Relaxed structures from a DFT study of the asymmetric 90° grain boundary (1 0 -3)/(-5 3 6) in Os2Al3-type Ru2Al3

They can include metastable forms and reference structures, such as a clean host or a free molecule. Learned potentials proposed many of the starting structures, and made any amorphous part.

A form of the boundary (195 Al and 130 Ru atoms), relaxed in r2SCAN:
325
Lattice="9.6763 0 -0.0053 2.2017 13.5443 -0.009 3.2616 -0.9002 34.1779" pbc="T T T"
Al 8.342 0.16 0.189
Al 6.839 2.858 0.193
Al 5.347 5.574 0.192
Al 3.856 8.275 0.181
Al 2.364 10.973 0.186
Ru 5.947 0.603 0.82
Ru 4.444 3.317 0.817
Ru 2.951 6.021 0.827
Ru 11.14 8.722 0.819
Ru 9.65 11.439 0.823
Al 3.365 0.965 1.303
Al 1.872 3.672 1.33
Al 10.06 6.369 1.323
Al 8.563 9.091 1.316
Al 7.074 11.789 1.325
Ru 0.784 1.321 1.765
Ru 8.985 4.032 1.779
Ru 7.485 6.74 1.776
Ru 5.986 9.439 1.764
Ru 4.498 12.15 1.768
Al 8.055 1.767 2.338
Al 6.574 4.475 2.341
Al 5.067 7.176 2.336
Al 3.569 9.881 2.318
Al 11.752 12.58 2.32
Al 5.405 2.083 2.765
Al 3.912 4.794 2.78
Al 2.421 7.486 2.799
Al 10.607 10.202 2.778
Al 9.109 12.903 2.793
Ru 6.706 13.387 3.443
Ru 3.025 2.533 3.469
Ru 1.517 5.236 3.512
Ru 9.704 7.936 3.453
Ru 8.229 10.636 3.485
Al 1.889 0.231 3.814
Al 10.113 2.873 3.921
Al 8.626 5.566 3.924
Al 7.105 8.325 3.877
Al 5.648 10.935 3.857
Ru 8.977 0.495 4.297
Ru 7.54 3.234 4.31
Ru 6.001 5.927 4.3
Ru 4.502 8.644 4.295
Ru 3.019 11.332 4.279
Al 6.58 0.985 4.898
Al 5.094 3.696 4.889
Al 3.57 6.331 4.938
Al 2.102 9.15 4.898
Al 10.267 11.749 4.948
Al 7.642 12.161 5.382
Al 4.027 1.305 5.518
Al 2.465 3.934 5.459
Al 10.601 6.779 5.516
Al 9.213 9.261 5.507
Ru 5.188 12.533 5.794
Ru 8.109 7.113 6.001
Ru 1.602 1.657 6.128
Al 5.601 7.544 6.216
Ru 6.779 9.837 6.168
Al 12.374 12.856 6.18
Al 8.67 2.011 6.276
Ru 9.757 4.39 6.253
Al 7.169 4.796 6.351
Al 4.219 10.228 6.452
Ru 6.079 2.524 6.831
Ru 2.977 7.917 6.817
Ru 4.589 5.142 7.014
Ru 11.348 10.653 6.986
Ru 9.515 13.295 6.961
Al 8.915 10.973 7.36
Al 2.147 5.595 7.547
Al 3.512 2.918 7.784
Ru 6.635 12.015 7.77
Al 2.51 0.206 8.027
Al 9.248 6.143 7.977
Al 5.194 0.754 8.344
Al 10.408 2.56 8.316
Al 7.286 7.872 8.269
Ru 9.693 0.187 8.385
Al 4.502 7.159 8.507
Ru 9.718 8.65 8.508
Al 7.608 1.561 8.711
Ru 5.257 9.557 8.856
Al 2.674 9.166 8.957
Ru 5.541 3.243 9.264
Al 7.627 10.231 9.346
Al 8.065 4.053 9.441
Al 10.409 10.952 9.419
Ru 10.564 4.612 9.491
Al 3.421 4.968 9.736
Ru 3.143 11.598 9.664
Al 5.996 5.58 9.962
Ru 8.378 12.6 9.976
Al 5.7 12.034 10.063
Ru 8.307 6.432 10.241
Al 10.946 6.957 10.348
Al 8.489 -0.233 10.448
Al 1.467 0.42 10.475
Ru 3.887 1.062 10.58
Ru 3.814 7.459 10.715
Ru 9.117 2.153 10.843
Al 6.256 8.125 10.78
Al 8.918 8.696 10.994
Al 6.435 1.59 11.065
Al 1.88 2.932 11.104
Ru 11.299 9.377 11.228
Al 4.239 9.923 11.41
Al 4.487 3.378 11.534
Ru 6.827 10.449 11.643
Ru 6.913 4.11 11.79
Al 9.475 4.688 11.914
Al 9.249 11.185 11.861
Al 11.916 11.659 12.042
Ru 2.391 5.215 12.051
Ru 4.599 12.42 12.267
Al 4.793 5.925 12.403
Al 7.188 12.971 12.393
Al 7.416 6.454 12.579
Ru 7.579 -0.025 12.659
Ru 9.831 7.17 12.782
Al 9.988 0.68 12.864
Al 2.948 1.222 12.973
Al 2.725 7.695 13.026
Ru 5.355 8.269 13.169
Ru 5.359 1.887 13.315
Al 7.75 8.964 13.435
Al 7.983 2.457 13.463
Ru 10.565 2.994 13.562
Al 10.384 9.479 13.589
Ru 3.117 10.186 13.817
Al 3.281 3.725 13.891
Al 5.699 10.746 14.024
Al 5.943 4.222 14.098
Ru 8.297 11.306 14.179
Ru 8.361 4.93 14.327
Al 10.704 12.006 14.445
Al 10.935 5.487 14.478
Al 3.667 12.516 14.617
Ru 3.84 6.042 14.705
Ru 3.863 -0.302 14.818
Al 6.46 0.231 15.047
Al 6.245 6.768 14.962
Al 8.906 7.254 15.127
Ru 9.064 0.793 15.198
Al 1.79 1.508 15.415
Ru 11.307 7.975 15.373
Al 4.423 2.011 15.635
Al 4.219 8.531 15.553
Ru 6.808 9.092 15.75
Ru 6.839 2.714 15.867
Al 9.44 3.268 16.028
Al 9.207 9.802 15.983
Ru 2.343 3.824 16.216
Al 11.863 10.295 16.157
Ru 4.583 11.01 16.405
Al 4.756 4.542 16.487
Al 7.172 11.574 16.573
Al 7.412 5.04 16.651
Ru 9.774 12.122 16.764
Ru 9.818 5.752 16.9
Al 12.178 12.828 17.02
Al 12.399 6.312 17.084
Al 2.943 -0.204 17.16
Ru 5.303 6.873 17.279
Ru 5.347 0.502 17.415
Al 7.71 7.584 17.528
Al 7.949 1.051 17.606
Al 10.365 8.083 17.692
Ru 10.538 1.614 17.774
Al 3.258 2.329 18.022
Ru 12.778 8.8 17.963
Al 5.914 2.822 18.196
Al 5.681 9.357 18.151
Ru 8.282 9.911 18.312
Ru 8.313 3.532 18.429
Al 10.698 10.613 18.544
Al 10.902 4.093 18.627
Ru 3.814 4.649 18.806
Al 13.331 11.117 18.764
Ru 6.057 11.831 18.981
Al 6.215 5.371 19.052
Al 8.661 12.393 19.132
Al 8.876 5.857 19.217
Ru 11.258 12.927 19.361
Ru 11.281 6.582 19.474
Al 11.454 0.108 19.562
Al 4.417 0.618 19.734
Al 4.186 7.137 19.701
Ru 6.76 7.694 19.852
Ru 6.824 1.319 20
Al 9.178 8.403 20.081
Al 9.422 1.878 20.155
Al 11.84 8.899 20.288
Ru 12.004 2.438 20.362
Al 4.737 3.145 20.59
Ru 4.556 9.63 20.617
Al 7.371 3.66 20.744
Al 7.138 10.167 20.716
Ru 9.762 10.737 20.864
Ru 9.766 4.356 21.01
Al 12.396 4.93 21.153
Al 12.173 11.402 21.206
Al 5.133 11.945 21.315
Ru 5.29 5.454 21.397
Ru 7.542 12.649 21.52
Al 7.705 6.17 21.6
Al 7.933 -0.347 21.786
Al 10.328 6.699 21.777
Ru 10.522 0.204 21.912
Al 3.205 0.965 22.137
Ru 12.73 7.409 22.128
Al 5.872 1.439 22.318
Al 5.646 7.936 22.265
Ru 8.208 8.515 22.389
Ru 8.294 2.176 22.536
Al 10.634 9.246 22.645
Al 10.882 2.702 22.769
Ru 3.823 3.248 22.951
Al 13.241 9.693 23.075
Al 8.686 11.035 23.114
Al 6.203 3.929 23.185
Ru 6.004 10.472 23.336
Al 8.865 4.5 23.399
Ru 11.307 5.165 23.464
Ru 11.234 11.563 23.599
Al 13.654 12.205 23.704
Al 6.632 12.858 23.732
Al 4.175 5.667 23.831
Ru 6.814 6.192 23.938
Al 9.421 0.591 24.116
Ru 6.743 0.025 24.203
Al 9.125 7.045 24.217
Al 11.7 7.656 24.443
Ru 11.978 1.026 24.516
Ru 4.557 8.012 24.688
Al 7.056 8.571 24.738
Al 4.712 1.673 24.76
Al 7.494 2.393 24.833
Ru 9.58 9.381 24.915
Al 12.447 3.458 25.222
Ru 9.864 3.067 25.323
Al 7.513 11.063 25.468
Ru 5.403 3.974 25.671
Al 10.619 5.465 25.673
Al 9.927 11.871 25.835
Ru 5.428 12.437 25.794
Al 7.835 4.753 25.91
Al 4.713 10.064 25.863
Al 5.873 6.482 26.202
Al 12.611 12.418 26.152
Ru 8.486 0.61 26.409
Al 11.609 9.706 26.395
Al 12.974 7.029 26.632
Al 6.206 1.651 26.819
Ru 5.606 -0.671 27.218
Ru 3.773 1.972 27.193
Ru 10.532 7.483 27.165
Ru 9.042 10.1 27.348
Ru 12.144 4.707 27.362
Al 10.902 2.396 27.727
Al 7.952 7.829 27.828
Ru 5.364 8.235 27.927
Al 6.451 10.613 27.903
Al 12.423 -0.231 27.994
Ru 8.343 2.788 28.011
Al 9.52 5.081 27.963
Ru 13.519 10.968 28.051
Ru 7.012 5.511 28.178
Ru 9.933 0.091 28.385
Al 5.908 3.364 28.672
Al 4.52 5.845 28.663
Al 12.656 8.691 28.72
Al 11.094 11.319 28.661
Al 7.479 0.464 28.797
Al 4.854 0.875 29.231
Al 11.551 6.294 29.241
Al 13.019 3.474 29.281
Al 10.027 8.928 29.291
Al 8.541 11.639 29.281
Ru 12.102 1.292 29.9
Ru 10.619 3.98 29.884
Ru 9.12 6.697 29.879
Ru 7.581 9.391 29.869
Ru 6.144 12.129 29.882
Al 9.473 1.69 30.322
Al 8.016 4.299 30.302
Al 6.495 7.058 30.255
Al 5.009 9.751 30.258
Al 13.232 12.393 30.365
Ru 8.415 -0.763 30.736
Ru 6.893 1.989 30.694
Ru 5.417 4.689 30.726
Ru 13.604 7.389 30.667
Ru 12.096 10.091 30.71
Al 6.012 -0.278 31.387
Al 4.514 2.422 31.401
Al 12.7 5.138 31.38
Al 11.209 7.831 31.399
Al 9.716 10.542 31.414
Al 10.054 5.449 31.843
Al 8.547 8.15 31.838
Al 7.066 10.857 31.841
Al 3.369 0.045 31.859
Al 11.552 2.744 31.862
Ru 10.623 0.474 32.411
Ru 9.135 3.185 32.415
Ru 7.636 5.884 32.404
Ru 6.136 8.592 32.4
Ru 14.337 11.303 32.414
Al 13.249 8.952 32.85
Al 8.047 0.835 32.854
Al 6.558 3.533 32.863
Al 5.061 6.256 32.856
Al 11.756 11.66 32.876
Ru 5.471 1.185 33.356
Ru 3.981 3.903 33.36
Ru 12.17 6.603 33.353
Ru 10.677 9.308 33.362
Ru 9.174 12.022 33.359
Al 12.757 1.651 33.994
Al 11.265 4.35 33.998
Al 9.774 7.051 33.987
Al 8.282 9.766 33.986
Al 6.779 12.464 33.99

A form of the boundary (195 Al and 130 Ru atoms), relaxed in r2SCAN:
325
Lattice="9.6763 0 -0.0017 2.2017 13.5443 0.0101 3.2624 -0.9181 34.1666" pbc="T T T"
Al 8.341 0.156 0.188
Al 6.834 2.863 0.182
Al 5.346 5.572 0.18
Al 3.852 8.269 0.182
Al 2.362 10.972 0.185
Ru 5.942 0.607 0.809
Ru 4.444 3.321 0.809
Ru 2.95 6.015 0.823
Ru 11.141 8.716 0.82
Ru 9.644 11.435 0.819
Al 3.363 0.967 1.307
Al 1.872 3.669 1.341
Al 10.07 6.361 1.34
Al 8.562 9.097 1.328
Al 7.072 11.795 1.346
Ru 0.785 1.321 1.762
Ru 8.99 4.037 1.78
Ru 7.497 6.743 1.778
Ru 5.989 9.442 1.775
Ru 4.492 12.15 1.764
Al 8.043 1.776 2.314
Al 6.576 4.479 2.333
Al 5.078 7.173 2.333
Al 3.575 9.877 2.322
Al 11.746 12.578 2.311
Al 5.399 2.085 2.751
Al 3.912 4.789 2.774
Al 2.434 7.467 2.804
Al 10.604 10.2 2.771
Al 9.099 12.917 2.789
Ru 3.028 2.528 3.485
Ru 1.541 5.216 3.548
Ru 9.722 7.935 3.46
Ru 8.228 10.64 3.501
Ru 6.692 13.405 3.455
Al 1.879 0.213 3.828
Al 10.101 2.874 3.906
Al 8.644 5.563 3.926
Al 7.125 8.328 3.876
Al 5.651 10.959 3.894
Ru 8.922 0.487 4.246
Ru 7.526 3.239 4.296
Ru 6.018 5.933 4.295
Ru 4.514 8.635 4.293
Ru 3.033 11.339 4.274
Al 6.52 0.998 4.887
Al 5.102 3.699 4.869
Al 2.118 9.144 4.882
Al 10.231 11.747 4.915
Al 3.589 6.289 4.954
Al 7.603 12.226 5.425
Al 10.631 6.766 5.522
Al 9.261 9.274 5.536
Al 2.498 3.816 5.562
Al 3.935 1.384 5.655
Ru 5.136 12.588 5.89
Ru 1.418 1.617 5.99
Ru 8.145 7.123 6.001
Al 5.62 7.534 6.215
Ru 6.824 9.843 6.166
Al 12.26 12.874 6.16
Al 8.618 2.025 6.251
Ru 9.764 4.384 6.259
Al 7.198 4.807 6.335
Al 4.231 10.19 6.396
Ru 6.053 2.551 6.83
Ru 2.986 7.9 6.814
Ru 9.601 13.322 6.882
Ru 4.688 5.135 7.03
Ru 11.355 10.634 6.952
Al 8.912 11.048 7.351
Al 2.22 5.53 7.533
Al 6.301 11.663 7.754
Al 2.456 0.432 7.984
Ru 3.326 2.933 8.002
Al 9.317 6.162 7.969
Al 5.068 0.764 8.238
Al 10.437 2.527 8.274
Al 7.308 7.858 8.262
Ru 9.677 0.182 8.419
Al 4.528 7.149 8.498
Ru 9.734 8.66 8.51
Al 7.547 1.528 8.679
Al 2.699 9.166 8.943
Ru 5.304 9.549 8.893
Ru 5.587 3.26 9.278
Al 8.117 4.056 9.403
Al 7.718 10.159 9.39
Al 10.453 10.968 9.362
Ru 10.615 4.585 9.454
Al 3.458 4.948 9.735
Ru 3.213 11.6 9.652
Ru 8.283 12.58 9.788
Al 6.045 5.584 9.967
Ru 8.354 6.419 10.231
Al 5.72 12.122 10.165
Al 10.977 6.943 10.333
Al 8.431 -0.234 10.426
Al 1.452 0.423 10.475
Ru 3.877 1.146 10.556
Ru 3.832 7.46 10.707
Ru 9.111 2.142 10.818
Al 6.284 8.121 10.788
Al 8.961 8.665 11.026
Al 6.428 1.618 11.07
Al 1.911 2.931 11.076
Ru 11.319 9.392 11.206
Al 4.256 9.93 11.41
Al 4.507 3.417 11.567
Ru 6.838 10.463 11.633
Ru 6.946 4.122 11.792
Al 9.239 11.202 11.801
Al 9.509 4.689 11.889
Ru 2.418 5.219 12.049
Al 11.914 11.675 12.013
Ru 4.591 12.451 12.286
Al 4.82 5.947 12.401
Al 7.184 12.99 12.397
Ru 7.563 -0.02 12.631
Al 7.45 6.463 12.57
Ru 9.864 7.17 12.789
Al 9.985 0.691 12.86
Al 2.946 1.252 12.972
Al 2.745 7.71 13.014
Ru 5.368 8.286 13.163
Ru 5.363 1.893 13.311
Al 7.759 8.979 13.44
Al 7.99 2.469 13.464
Ru 10.571 3.006 13.555
Al 10.393 9.498 13.568
Ru 3.123 10.21 13.802
Al 3.288 3.739 13.902
Al 5.707 10.761 14.021
Al 5.956 4.234 14.095
Ru 8.309 11.323 14.157
Ru 8.377 4.945 14.323
Al 10.711 12.018 14.429
Al 10.95 5.497 14.482
Al 3.666 12.532 14.629
Ru 3.854 6.056 14.698
Ru 3.867 -0.288 14.815
Al 6.463 0.244 15.045
Al 6.259 6.784 14.954
Al 8.92 7.266 15.127
Ru 9.065 0.803 15.19
Al 1.794 1.523 15.41
Ru 11.318 7.993 15.363
Al 4.227 8.547 15.542
Al 4.429 2.024 15.636
Ru 6.816 9.111 15.746
Ru 6.846 2.725 15.865
Al 9.446 3.282 16.02
Al 9.217 9.817 15.968
Al 11.87 10.312 16.145
Ru 2.351 3.837 16.216
Ru 4.593 11.023 16.403
Al 4.764 4.556 16.485
Al 7.42 5.055 16.643
Al 7.184 11.59 16.561
Ru 9.782 12.137 16.753
Ru 9.826 5.763 16.898
Al 12.183 12.842 17.018
Al 2.952 -0.189 17.15
Al 12.405 6.326 17.082
Ru 5.309 6.889 17.27
Ru 5.353 0.516 17.414
Al 7.714 7.598 17.524
Al 7.951 1.062 17.607
Al 10.37 8.097 17.683
Ru 10.542 1.629 17.765
Al 3.264 2.341 18.022
Ru 12.784 8.816 17.952
Al 5.688 9.37 18.148
Al 5.917 2.835 18.2
Ru 8.289 9.928 18.303
Ru 8.319 3.542 18.422
Al 10.706 10.628 18.532
Al 10.908 4.106 18.625
Ru 3.817 4.66 18.805
Al 13.34 11.129 18.758
Al 6.214 5.386 19.041
Ru 6.07 11.85 18.977
Al 8.671 12.408 19.123
Al 8.875 5.869 19.213
Ru 11.268 12.941 19.353
Al 11.469 0.12 19.539
Ru 11.281 6.596 19.47
Al 4.424 0.634 19.739
Al 4.184 7.156 19.686
Ru 6.758 7.708 19.844
Ru 6.825 1.329 20.011
Al 9.427 1.891 20.146
Al 9.179 8.419 20.073
Al 11.847 8.914 20.266
Ru 12.012 2.443 20.366
Al 4.741 3.154 20.6
Ru 4.563 9.646 20.613
Al 7.375 3.673 20.728
Al 7.145 10.184 20.704
Ru 9.771 10.76 20.856
Ru 9.767 4.366 21.005
Al 12.39 4.942 21.153
Al 12.189 11.4 21.195
Al 5.15 11.961 21.308
Ru 5.271 5.482 21.379
Ru 7.571 12.673 21.536
Al 7.684 6.19 21.598
Al 7.95 -0.337 21.77
Al 10.315 6.705 21.767
Ru 10.544 0.201 21.882
Ru 12.717 7.434 22.119
Al 3.221 0.977 22.155
Al 5.625 7.963 22.278
Al 5.895 1.45 22.367
Ru 8.189 8.531 22.375
Ru 8.297 2.19 22.535
Al 10.627 9.236 22.601
Al 10.878 2.722 22.758
Ru 3.816 3.26 22.962
Al 6.173 3.988 23.142
Al 13.223 9.721 23.092
Al 8.706 11.035 23.098
Ru 6.024 10.51 23.35
Al 8.85 4.531 23.38
Ru 11.302 5.193 23.461
Ru 11.257 11.507 23.612
Al 13.682 12.229 23.693
Al 6.704 12.887 23.742
Al 4.157 5.71 23.835
Ru 6.78 6.234 23.937
Al 9.415 0.53 24.003
Al 9.09 7.069 24.201
Ru 6.852 0.073 24.38
Al 11.676 7.705 24.433
Ru 11.922 1.052 24.516
Ru 4.519 8.067 24.714
Al 4.682 1.684 24.806
Al 7.417 2.494 24.778
Al 7.017 8.597 24.764
Ru 9.548 9.392 24.89
Al 12.436 3.487 25.225
Ru 9.831 3.103 25.274
Al 7.588 11.124 25.489
Ru 5.4 3.993 25.658
Al 10.606 5.504 25.669
Ru 5.457 12.47 25.748
Al 7.826 4.794 25.906
Al 4.697 10.126 25.894
Al 10.066 11.888 25.93
Al 5.818 6.491 26.199
Ru 11.809 9.72 26.166
Al 12.679 12.22 26.184
Al 8.834 0.99 26.414
Al 12.915 7.123 26.635
Al 6.223 1.604 26.816
Ru 10.447 7.517 27.138
Ru 3.779 2.019 27.216
Ru 5.534 -0.669 27.285
Ru 9.082 10.102 27.338
Ru 12.148 4.753 27.354
Al 10.904 2.462 27.772
Al 7.937 7.845 27.832
Ru 5.371 8.268 27.909
Al 6.516 10.628 27.917
Al 2.875 -0.221 28.008
Ru 8.311 2.809 28.002
Al 9.514 5.119 27.953
Ru 6.989 5.53 28.167
Ru 13.716 11.035 28.178
Ru 9.998 0.064 28.278
Al 11.2 11.269 28.513
Al 5.874 3.378 28.632
Al 4.504 5.886 28.646
Al 12.636 8.837 28.606
Al 7.532 0.426 28.743
Al 11.545 6.363 29.214
Al 4.904 0.906 29.252
Al 13.016 3.508 29.286
Al 10.032 8.954 29.299
Al 8.615 11.655 29.281
Ru 12.102 1.314 29.893
Ru 10.621 4.017 29.875
Ru 9.116 6.719 29.872
Ru 7.608 9.414 29.872
Ru 6.213 12.165 29.922
Al 6.491 7.089 30.242
Al 9.484 1.693 30.274
Al 8.009 4.324 30.292
Al 5.034 9.778 30.262
Al 13.255 12.44 30.34
Ru 13.594 7.437 30.619
Ru 8.442 -0.752 30.713
Ru 6.906 2.013 30.666
Ru 5.413 4.717 30.707
Ru 12.106 10.125 30.683
Al 6.035 -0.265 31.379
Al 4.531 2.453 31.397
Al 12.701 5.185 31.363
Al 11.222 7.863 31.394
Al 9.735 10.567 31.416
Al 11.56 2.775 31.846
Al 10.056 5.479 31.835
Al 8.559 8.173 31.835
Al 3.389 0.074 31.856
Al 7.091 10.876 31.854
Ru 10.642 0.503 32.403
Ru 9.146 3.211 32.393
Ru 7.638 5.91 32.39
Ru 6.144 8.615 32.387
Ru 14.35 11.332 32.406
Al 8.063 0.857 32.822
Al 6.572 3.555 32.84
Al 5.065 6.291 32.828
Al 13.262 8.984 32.827
Al 11.772 11.685 32.861
Ru 5.491 1.217 33.349
Ru 3.993 3.936 33.348
Ru 12.185 6.638 33.345
Ru 10.69 9.332 33.358
Ru 9.192 12.045 33.359
Al 12.773 1.681 33.983
Al 11.283 4.383 33.986
Al 9.789 7.081 33.987
Al 8.301 9.789 33.986
Al 6.794 12.497 33.98
